Relaxed structures from a DFT study of these cases:
- solid Ir(acac)3; molecular crystal, 4 formula units per primitive cell, hypothetical packing copied from the Cr analogue
- gaseous Ir(acac)3; 4 formula units per primitive cell, hypothetical packing copied from the Cr analogue

They can include metastable forms, forms that only their symmetry keeps from distorting, and reference structures, such as a clean host or a free molecule. Many lattices were held, and may come from another functional.

The crystal (IrC15H21O6), relaxed in rev-vdW-DF2 with the lattice free:
{"group": "P2_1/c", "cell": {"a": 13.562, "b": 7.39, "c": 16.236, "beta": 99.19}, "sites": [["C", "4e", 0.0413, 0.7065, 0.5883], ["C", "4e", 0.0587, 0.2088, 0.4415], ["C", "4e", 0.0746, 0.0272, 0.4215], ["C", "4e", 0.138, 0.1594, 0.7577], ["C", "4e", 0.1622, 0.5754, 0.941], ["C", "4e", 0.1657, 0.735, 0.4079], ["C", "4e", 0.1913, 0.2442, 0.6929], ["C", "4e", 0.2249, 0.076, 0.2042], ["C", "4e", 0.2698, 0.5329, 0.6498], ["C", "4e", 0.2979, 0.7256, 0.6724], ["C", "4e", 0.4081, 0.1838, 0.9246], ["C", "4e", 0.428, 0.6321, 0.8777], ["C", "4e", 0.4318, 0.1202, 0.8418], ["C", "4e", 0.4781, 0.1833, 0.5648], ["C", "4e", 0.4856, 0.2414, 0.9866], ["H", "4e", 0.0101, 0.543, 0.887], ["H", "4e", 0.0383, 0.6288, 0.646], ["H", "4e", 0.0611, 0.6094, 0.5422], ["H", "4e", 0.0698, 0.237, 0.763], ["H", "4e", 0.0903, 0.679, 0.3889], ["H", "4e", 0.0998, 0.6901, 0.1019], ["H", "4e", 0.1174, 0.0191, 0.7403], ["H", "4e", 0.1855, 0.1618, 0.8195], ["H", "4e", 0.204, 0.7358, 0.3527], ["H", "4e", 0.2088, 0.6458, 0.4546], ["H", "4e", 0.2117, 0.0123, 0.2623], ["H", "4e", 0.257, 0.7219, 0.2205], ["H", "4e", 0.2836, 0.6874, 0.1169], ["H", "4e", 0.3699, 0.0394, 0.8087], ["H", "4e", 0.3739, 0.5679, 0.9122], ["H", "4e", 0.3785, 0.7344, 0.6966], ["H", "4e", 0.3927, 0.7448, 0.3483], ["H", "4e", 0.4387, 0.7283, 0.5279], ["H", "4e", 0.4413, 0.2376, 0.8017], ["H", "4e", 0.4457, 0.542, 0.8283], ["H", "4e", 0.4985, 0.5409, 0.6498], ["Ir", "4e", 0.262, 0.2313, 0.5332], ["O", "4e", 0.1242, 0.1825, 0.9818], ["O", "4e", 0.2005, 0.1401, 0.6305], ["O", "4e", 0.2448, 0.5222, 0.986], ["O", "4e", 0.2902, 0.0157, 0.0776], ["O", "4e", 0.3135, 0.183, 0.9297], ["O", "4e", 0.3966, 0.1546, 0.5949]]}
